Relaxed structures from a DFT study of La on Al's site in ScAl7N8 (Cm)

They can include metastable forms and reference structures, such as a clean host or a free molecule. Learned potentials proposed many of the starting structures, and made any amorphous part.

A periodic cell (Al27LaN32Sc4, charge -4), relaxed in HSE06:
64
Lattice="-5.0116 6.3218 5.4805 5.0116 6.3218 -5.4805 -5.0257 6.3218 -5.484" pbc="T T T"
Al 0.025 11.006 -8.26
Al -2.53 9.425 -7.357
N -0.641 9.486 -7.388
La -2.758 12.642 -7.283
N -0.22 12.644 -7.31
N 2.02 9.579 -5.565
Al -4.908 9.708 -5.568
Al -4.908 15.58 -5.568
N -2.994 6.322 -5.464
N 2.024 6.322 -5.455
Sc 4.975 6.322 -5.48
N -2.941 9.469 -5.458
N -2.941 15.818 -5.458
Al 0.058 6.322 -5.365
Sc -0.036 9.472 -5.444
N -3.016 12.644 -4.991
Al 2.599 8.043 -4.653
N -5.553 8.062 -4.571
N -5.553 17.225 -4.571
N -0.591 7.807 -4.477
Al -2.446 7.874 -4.537
N -0.562 11.161 -4.483
N -5.683 10.967 -4.406
Al -2.476 11.055 -4.429
Al -2.476 14.233 -4.429
N -5.683 14.32 -4.406
N 1.832 4.355 -3.034
N 1.832 8.289 -3.034
N -3.106 4.684 -2.784
Al -4.986 7.959 -2.78
N -3.106 7.959 -2.784
Al -5.019 11.06 -2.72
Al 0.015 11.108 -2.723
Al -5.019 14.227 -2.72
Al 0.01 4.69 -2.598
Al 0.009 7.954 -2.598
N -3.132 11.019 -2.64
N -3.131 14.269 -2.64
N -0.815 6.322 -2.073
N -0.623 3.044 -1.855
Al -2.657 6.322 -1.879
Al -7.542 9.541 -1.876
N -5.653 9.479 -1.908
N -0.623 9.6 -1.855
Al -2.547 12.644 -1.854
N -0.669 12.644 -1.929
Al -2.474 3.181 -1.847
Al -2.475 9.462 -1.848
Al -7.447 12.644 -1.778
N -5.538 12.644 -1.749
Sc -0.069 6.322 -0.131
N -2.992 9.387 -0.084
Al -4.938 6.322 0.034
Sc -5.048 9.493 0.036
N -3.009 6.322 0.053
Al -2.412 10.922 0.827
Al -7.458 11.092 0.943
Al -2.482 4.735 0.98
N -5.573 7.805 0.997
Al -2.482 7.909 0.98
N -5.603 11.158 1.004
N -3.099 4.832 2.805
N -3.099 7.811 2.805
Al -4.996 7.858 2.757

A periodic cell (Al27LaN32Sc4, charge -3, net moment 1 μB), relaxed in HSE06:
64
Lattice="-5.0116 6.3218 5.4805 5.0116 6.3218 -5.4805 -5.0257 6.3218 -5.484" pbc="T T T"
Al 0.057 11.031 -8.241
Al -2.514 9.414 -7.372
N -0.629 9.488 -7.424
La -2.775 12.621 -7.269
N -0.217 12.636 -7.292
N 2.033 9.567 -5.551
N 2.017 6.327 -5.455
Sc 4.979 6.346 -5.478
N -2.955 9.487 -5.478
Sc -0.026 9.492 -5.485
Al -4.913 9.638 -5.538
Al -4.949 15.73 -5.489
N -2.998 15.792 -5.472
Al 0.056 6.314 -5.41
N -3.04 12.658 -4.958
N -0.61 7.814 -4.553
Al -2.464 7.881 -4.569
Al 2.585 8.03 -4.619
N -5.562 8.056 -4.544
N -0.547 11.152 -4.472
N -5.62 14.342 -4.462
N -5.564 17.278 -4.54
N -5.657 10.943 -4.422
Al -2.458 11.065 -4.431
Al -2.452 14.236 -4.416
N 1.822 4.348 -3.028
N 1.798 8.296 -2.997
N -3.064 4.696 -2.782
Al -4.973 7.937 -2.76
Al -0.022 7.948 -2.756
N -3.078 7.951 -2.791
Al 0.007 4.707 -2.659
Al -4.985 11.041 -2.723
Al 0.039 11.087 -2.713
Al -4.983 14.236 -2.743
N -3.092 11.003 -2.636
N -3.099 14.28 -2.632
N -0.725 6.361 -2.059
Al -2.589 6.33 -1.882
N -5.641 9.474 -1.908
Al -7.524 9.55 -1.876
Al -2.528 12.644 -1.853
N -0.647 12.637 -1.932
N -0.585 3.075 -1.845
Al -2.447 3.186 -1.832
Al -2.439 9.447 -1.842
N -0.562 9.531 -1.824
Al -7.429 12.642 -1.798
N -5.517 12.642 -1.794
N -2.952 9.398 -0.079
Al -4.918 6.318 0.038
N -2.971 6.321 0.044
Sc -0.061 6.271 -0.048
Sc -5.007 9.484 0.027
N -8.003 12.64 -0.005
Al -2.423 10.952 0.837
Al -7.469 11.08 0.919
Al -2.47 4.727 0.975
N -5.557 7.81 0.998
Al -2.441 7.911 0.96
N -5.617 11.15 0.968
N -3.077 4.828 2.794
N -3.068 7.809 2.777
Al -4.972 7.863 2.756

A periodic cell (Al27LaN32Sc4, charge +2, net moment 2 μB), relaxed in DD-RSH-CAM:
64
Lattice="-5.0116 6.3218 5.4805 5.0116 6.3218 -5.4805 -5.0257 6.3218 -5.484" pbc="T T T"
Al 0.126 10.923 -8.278
N -0.651 9.491 -7.417
La -2.481 12.721 -7.413
Al -2.543 9.4 -7.349
N -0.117 12.638 -7.282
Al 0.016 6.313 -5.455
Al -4.985 9.487 -5.459
N -3.043 9.489 -5.476
Sc -0.035 9.499 -5.492
N 2.031 9.539 -5.525
Al -5 15.789 -5.458
N -3.044 15.784 -5.476
N 1.983 6.32 -5.426
N -3.072 12.636 -5.255
Al 2.566 7.985 -4.706
Al -2.478 7.878 -4.601
N -0.622 7.814 -4.548
N -5.614 7.982 -4.477
N -5.617 10.926 -4.46
Al -2.495 11.06 -4.462
N -0.597 11.161 -4.485
Al -2.491 14.209 -4.453
N -5.613 14.337 -4.468
N -5.612 17.287 -4.49
N 1.754 8.308 -2.974
N 1.834 4.501 -2.874
Al -0.026 4.677 -2.78
N -2.988 7.912 -2.752
Al -4.855 8.028 -2.793
Al -0.161 7.952 -2.78
N -3.014 4.73 -2.749
Al -4.996 11.044 -2.714
N -3.102 11.027 -2.672
Al 0.002 11.101 -2.719
Al -4.998 14.234 -2.716
N -3.098 14.255 -2.669
Al -2.448 6.311 -1.854
N -0.49 6.322 -1.945
N -5.66 9.45 -1.924
N -0.658 12.644 -1.918
N -0.549 3.134 -1.803
Al -2.432 3.16 -1.827
Al -2.438 9.494 -1.812
N -0.552 9.512 -1.811
Al -7.522 9.64 -1.815
N -5.548 12.636 -1.82
Al -2.533 12.638 -1.833
Al -7.461 12.655 -1.828
N -2.936 6.318 0.015
N -2.968 9.429 -0.041
Sc -5.023 9.46 0.014
N -8.001 12.635 -0.019
Sc -0.019 12.63 -0.003
Sc -0.094 6.309 0.082
Al -4.858 6.317 0.165
Al -2.473 10.964 0.878
Al -7.479 11.085 0.903
N -5.627 11.142 0.948
Al -2.45 4.71 0.96
N -5.608 7.795 0.997
Al -2.451 7.932 0.966
N -3.099 4.805 2.747
N -3.094 7.837 2.751
Al -4.998 7.868 2.765

A periodic cell (Al27LaN32Sc4), relaxed in DD-RSH-CAM:
64
Lattice="-5.0116 6.3218 5.4805 5.0116 6.3218 -5.4805 -5.0257 6.3218 -5.484" pbc="T T T"
Al 0.146 11.009 -8.237
Al -2.544 9.409 -7.361
N -0.646 9.516 -7.415
La -2.448 12.644 -7.333
N -0.095 12.644 -7.284
Al 0.026 6.323 -5.463
Sc 4.976 6.323 -5.476
Al -4.993 9.482 -5.455
N -3.042 9.507 -5.485
Sc -0.021 9.509 -5.488
N 2.043 9.544 -5.534
Al -4.993 15.807 -5.455
N -3.042 15.782 -5.485
N 1.986 6.323 -5.44
N -3.151 12.644 -5.156
N -0.616 7.82 -4.562
Al -2.467 7.892 -4.593
Al 2.532 7.999 -4.605
N -5.61 7.989 -4.477
N -5.617 10.925 -4.462
N -0.594 11.178 -4.496
N -5.617 14.363 -4.462
N -5.61 17.3 -4.477
Al -2.502 11.075 -4.447
Al -2.502 14.213 -4.447
N 1.789 4.455 -2.918
N 1.789 8.19 -2.918
N -2.986 4.693 -2.78
Al -0.053 4.695 -2.791
Al -4.865 7.958 -2.757
N -2.986 7.952 -2.78
Al -0.053 7.95 -2.791
Al -4.993 11.032 -2.718
N -3.095 11.028 -2.657
Al 0.018 11.101 -2.727
Al -4.993 14.257 -2.718
N -3.095 14.261 -2.657
N -0.554 6.323 -1.961
Al -2.538 6.323 -1.871
N -5.658 9.451 -1.935
Al -7.556 9.559 -1.881
N -0.654 12.644 -1.924
N -0.542 3.125 -1.809
Al -2.422 3.163 -1.825
Al -2.422 9.482 -1.825
N -0.542 9.52 -1.809
Al -7.458 12.645 -1.826
N -5.543 12.645 -1.832
Al -2.531 12.644 -1.826
N -2.969 9.424 -0.053
N -2.896 6.323 0.049
Sc -5.033 9.458 -0.007
N -8.008 12.644 -0.018
Al -4.834 6.323 0.077
Sc -0.15 6.323 0.062
Al -2.48 10.968 0.875
Al -7.478 11.075 0.887
N -5.627 11.147 0.919
Al -2.45 4.707 0.97
N -5.605 7.789 0.985
Al -2.45 7.938 0.97
N -3.088 4.812 2.757
N -3.088 7.834 2.757
Al -4.994 7.866 2.754

A periodic cell (Al27LaN32Sc4, charge -1, net moment 1 μB), relaxed in DD-RSH-CAM:
64
Lattice="-5.0116 6.3218 5.4805 5.0116 6.3218 -5.4805 -5.0257 6.3218 -5.484" pbc="T T T"
Al 0.121 11.018 -8.243
Al -2.54 9.401 -7.381
N -0.646 9.505 -7.439
La -2.572 12.581 -7.287
N -0.168 12.633 -7.287
Sc 4.979 6.339 -5.479
Al -4.957 9.541 -5.483
N -2.999 9.501 -5.486
Sc -0.04 9.513 -5.505
N 2.025 9.547 -5.524
Al -4.987 15.787 -5.461
N -3.036 15.793 -5.475
Al 0.032 6.321 -5.448
N 1.995 6.324 -5.444
N -3.096 12.691 -5.057
N -0.612 7.826 -4.57
Al -2.467 7.89 -4.587
Al 2.544 8.008 -4.595
N -5.598 8.017 -4.5
N -0.58 11.175 -4.487
N -5.597 14.333 -4.488
N -5.592 17.297 -4.504
N -5.648 10.917 -4.426
Al -2.49 11.09 -4.438
Al -2.475 14.249 -4.417
N 1.799 4.398 -2.993
N 1.796 8.196 -2.912
N -3.009 4.702 -2.772
Al -4.918 7.947 -2.753
N -3.031 7.952 -2.788
Al -0.051 7.967 -2.805
Al -0.028 4.704 -2.73
Al -4.994 11.03 -2.708
Al 0.023 11.101 -2.722
Al -4.987 14.246 -2.744
N -3.094 11.023 -2.649
N -3.097 14.278 -2.635
N -0.612 6.374 -2.008
Al -2.54 6.337 -1.88
N -5.652 9.458 -1.909
Al -7.544 9.55 -1.868
N -0.652 12.645 -1.928
N -0.56 3.105 -1.818
Al -2.432 3.174 -1.812
Al -2.427 9.468 -1.841
N -0.545 9.524 -1.82
Al -7.448 12.639 -1.819
N -5.535 12.643 -1.82
Al -2.531 12.652 -1.832
N -2.946 9.407 -0.074
Sc -0.095 6.235 0.013
N -2.927 6.316 0.038
Sc -5.006 9.477 0.016
N -8.004 12.647 -0.015
Al -4.865 6.327 0.062
Al -2.454 10.959 0.844
Al -7.475 11.082 0.902
N -5.627 11.155 0.945
Al -2.469 4.712 0.978
N -5.58 7.808 0.991
Al -2.427 7.916 0.952
N -3.089 4.809 2.774
N -3.076 7.816 2.752
Al -4.983 7.866 2.753

A periodic cell (Al27LaN32Sc4, charge -2, net moment 2 μB), relaxed in DD-RSH-CAM:
64
Lattice="-5.0116 6.3218 5.4805 5.0116 6.3218 -5.4805 -5.0257 6.3218 -5.484" pbc="T T T"
Al 0.075 11.03 -8.234
Al -2.526 9.411 -7.367
N -0.639 9.499 -7.414
La -2.706 12.645 -7.281
N -0.199 12.644 -7.283
Sc 4.978 6.323 -5.478
Al -4.958 9.546 -5.481
N -3.005 9.5 -5.478
Sc -0.007 9.496 -5.483
N 2.052 9.563 -5.545
Al -4.958 15.743 -5.481
N -3.005 15.79 -5.478
Al 0.039 6.323 -5.437
N 2.003 6.323 -5.449
N -3.048 12.645 -4.969
N -0.618 7.819 -4.555
Al -2.468 7.888 -4.577
Al 2.565 8.016 -4.621
N -5.584 8.015 -4.517
N -5.624 10.943 -4.456
N -0.554 11.153 -4.477
N -5.624 14.346 -4.457
N -5.584 17.274 -4.517
Al -2.461 11.063 -4.414
Al -2.46 14.226 -4.414
N 1.795 4.377 -2.987
N 1.794 8.269 -2.988
N -3.046 4.698 -2.784
Al -0.032 4.698 -2.759
Al -4.938 7.936 -2.753
N -3.047 7.947 -2.784
Al -0.032 7.947 -2.76
Al -4.983 11.04 -2.734
Al 0.037 11.095 -2.719
Al -4.984 14.249 -2.734
N -3.092 11.004 -2.629
N -3.092 14.285 -2.629
N -0.669 6.323 -2.044
Al -2.559 6.323 -1.882
N -5.65 9.468 -1.933
Al -7.538 9.556 -1.887
N -0.647 12.644 -1.93
N -0.557 3.114 -1.822
Al -2.433 3.189 -1.828
Al -2.433 9.457 -1.828
N -0.558 9.532 -1.822
Al -7.437 12.645 -1.811
N -5.525 12.644 -1.814
Al -2.529 12.645 -1.845
N -2.96 9.404 -0.065
N -2.95 6.322 0.04
Sc -0.05 6.321 -0.017
Sc -5.02 9.47 -0.003
N -8.005 12.644 -0.013
Al -4.898 6.322 0.053
Al -2.447 10.95 0.859
Al -7.48 11.08 0.904
N -5.629 11.147 0.926
Al -2.446 4.73 0.964
N -5.565 7.813 1.004
Al -2.447 7.915 0.964
N -3.074 4.827 2.774
N -3.074 7.818 2.773
Al -4.974 7.872 2.761

A periodic cell (Al27LaN32Sc4, charge +1, net moment 1 μB), relaxed in DD-RSH-CAM:
64
Lattice="-5.0116 6.3218 5.4805 5.0116 6.3218 -5.4805 -5.0257 6.3218 -5.484" pbc="T T T"
Al 0.157 11.023 -8.229
N -0.642 9.531 -7.407
La -2.488 12.547 -7.393
Al -2.502 9.332 -7.297
N -0.158 12.655 -7.279
N -2.981 6.336 -5.496
Al 0.022 6.334 -5.458
N -3.037 9.515 -5.479
Sc -0.01 9.518 -5.471
N 2.049 9.543 -5.517
N -3.038 15.797 -5.479
N 1.987 6.328 -5.428
Al -4.994 9.494 -5.446
Al -4.982 15.811 -5.45
N -3.106 12.655 -5.216
Al -2.459 7.894 -4.57
Al 2.547 8.006 -4.592
N -0.604 7.829 -4.543
N -5.603 8.001 -4.478
N -5.608 10.946 -4.463
N -0.588 11.183 -4.485
Al -2.493 14.225 -4.459
N -5.615 14.37 -4.458
N -5.607 17.314 -4.468
Al -2.485 11.089 -4.445
N 1.731 4.319 -2.992
N 1.824 8.152 -2.878
N -2.974 4.709 -2.766
Al -0.183 4.701 -2.78
N -2.995 7.95 -2.766
Al -4.881 7.965 -2.75
Al -0.037 7.96 -2.777
Al -4.99 11.043 -2.715
N -3.091 11.041 -2.66
Al 0.023 11.107 -2.718
Al -4.989 14.262 -2.717
N -3.095 14.264 -2.665
N -0.537 6.327 -1.952
Al -2.531 6.337 -1.854
N -5.652 9.468 -1.936
Al -7.545 9.559 -1.871
N -0.65 12.65 -1.913
N -0.547 3.129 -1.806
Al -2.435 3.156 -1.813
Al -2.422 9.485 -1.835
N -0.538 9.521 -1.801
Al -7.452 12.636 -1.825
N -5.54 12.657 -1.825
Al -2.526 12.655 -1.83
Sc -0.015 0.019 0.006
N -2.909 6.332 0.046
N -2.973 9.429 -0.048
Sc -5.042 9.462 -0.013
Al -4.857 6.331 0.08
Sc -0.125 6.336 0.072
Al -2.438 10.982 0.779
Al -7.486 11.083 0.884
N -5.629 11.152 0.921
Al -2.446 4.721 0.971
N -5.603 7.802 0.992
Al -2.448 7.935 0.965
N -3.084 4.809 2.758
N -3.093 7.841 2.755
Al -5.004 7.865 2.755

A periodic cell (Al27LaN32Sc4, charge -4), relaxed in DD-RSH-CAM:
64
Lattice="-5.0116 6.3218 5.4805 5.0116 6.3218 -5.4805 -5.0257 6.3218 -5.484" pbc="T T T"
Al 0.03 11.005 -8.257
Al -2.533 9.424 -7.36
N -0.644 9.486 -7.39
La -2.744 12.642 -7.283
N -0.206 12.644 -7.306
N 2.021 9.58 -5.568
Al -4.911 9.701 -5.564
Al -4.911 15.586 -5.565
N -2.992 6.322 -5.465
N 2.023 6.322 -5.454
Sc 4.978 6.322 -5.481
N -2.94 9.469 -5.457
N -2.94 15.818 -5.457
Al 0.053 6.322 -5.368
Sc -0.035 9.474 -5.447
N -3.014 12.644 -4.982
Al 2.595 8.049 -4.653
N -5.559 8.056 -4.564
N -5.559 17.231 -4.564
N -0.593 7.807 -4.481
Al -2.445 7.873 -4.536
N -0.561 11.161 -4.483
N -5.684 10.968 -4.407
Al -2.475 11.056 -4.426
Al -2.475 14.231 -4.425
N -5.684 14.319 -4.407
N 1.827 4.35 -3.038
N 1.827 8.294 -3.038
N -3.103 4.684 -2.783
Al -4.981 7.961 -2.777
N -3.104 7.959 -2.783
Al -5.02 11.058 -2.722
Al 0.012 11.11 -2.724
Al -5.02 14.229 -2.722
Al 0.006 4.685 -2.602
Al 0.005 7.959 -2.602
N -3.134 11.019 -2.639
N -3.134 14.268 -2.639
N -0.81 6.322 -2.066
N -0.624 3.041 -1.856
Al -2.651 6.322 -1.88
Al -7.545 9.542 -1.879
N -5.656 9.48 -1.909
N -0.625 9.603 -1.856
Al -2.547 12.644 -1.854
N -0.67 12.644 -1.929
Al -2.473 3.179 -1.848
Al -2.474 9.464 -1.849
Al -7.45 12.644 -1.781
N -5.542 12.644 -1.754
Sc -0.064 6.322 -0.124
N -2.991 9.385 -0.087
Al -4.932 6.322 0.039
Sc -5.047 9.492 0.034
N -3.004 6.322 0.053
Al -2.416 10.916 0.827
Al -7.456 11.092 0.944
Al -2.481 4.734 0.979
N -5.573 7.805 0.997
Al -2.481 7.909 0.979
N -5.604 11.158 0.999
N -3.102 4.832 2.803
N -3.102 7.811 2.803
Al -4.999 7.856 2.756

A periodic cell (Al27LaN32Sc4, charge -3, net moment 1 μB), relaxed in DD-RSH-CAM:
64
Lattice="-5.0116 6.3218 5.4805 5.0116 6.3218 -5.4805 -5.0257 6.3218 -5.484" pbc="T T T"
Al 0.062 11.032 -8.242
Al -2.515 9.41 -7.376
N -0.629 9.49 -7.425
La -2.769 12.615 -7.269
N -0.202 12.638 -7.294
N 2.013 6.325 -5.452
Sc 4.977 6.346 -5.478
N -2.953 9.483 -5.478
Sc -0.024 9.491 -5.485
Al -4.913 9.645 -5.542
N 2.035 9.57 -5.548
Al -4.951 15.727 -5.489
N -2.999 15.79 -5.473
Al 0.051 6.315 -5.409
N -3.036 12.653 -4.943
Al -2.462 7.88 -4.569
Al 2.585 8.035 -4.619
N -0.61 7.813 -4.547
N -5.564 8.061 -4.543
N -0.548 11.155 -4.474
N -5.617 14.338 -4.461
N -5.564 17.272 -4.54
N -5.653 10.951 -4.42
Al -2.456 11.061 -4.424
Al -2.454 14.233 -4.411
N 1.816 4.333 -3.034
N 1.791 8.306 -3.003
N -3.06 4.694 -2.784
Al -4.966 7.94 -2.761
N -3.072 7.953 -2.792
Al -0.024 7.955 -2.754
Al 0.006 4.699 -2.655
Al -4.988 11.037 -2.718
Al 0.039 11.091 -2.717
Al -4.984 14.238 -2.74
N -3.094 11.001 -2.632
N -3.1 14.278 -2.629
N -0.727 6.365 -2.07
Al -2.59 6.331 -1.883
N -5.648 9.471 -1.906
Al -7.531 9.556 -1.88
N -0.651 12.637 -1.933
N -0.59 3.064 -1.847
Al -2.448 3.184 -1.83
Al -2.44 9.447 -1.836
N -0.566 9.538 -1.824
Al -7.434 12.642 -1.801
N -5.523 12.642 -1.794
Al -2.531 12.643 -1.847
Sc -0.045 6.276 -0.063
N -2.95 9.398 -0.074
Al -4.915 6.32 0.036
N -2.971 6.321 0.043
Sc -5.004 9.486 0.03
N -8.004 12.641 -0.006
Al -2.423 10.949 0.843
Al -7.469 11.08 0.918
Al -2.463 4.733 0.972
N -5.561 7.809 0.996
Al -2.437 7.906 0.958
N -5.621 11.152 0.971
N -3.078 4.831 2.788
N -3.069 7.809 2.774
Al -4.973 7.858 2.75
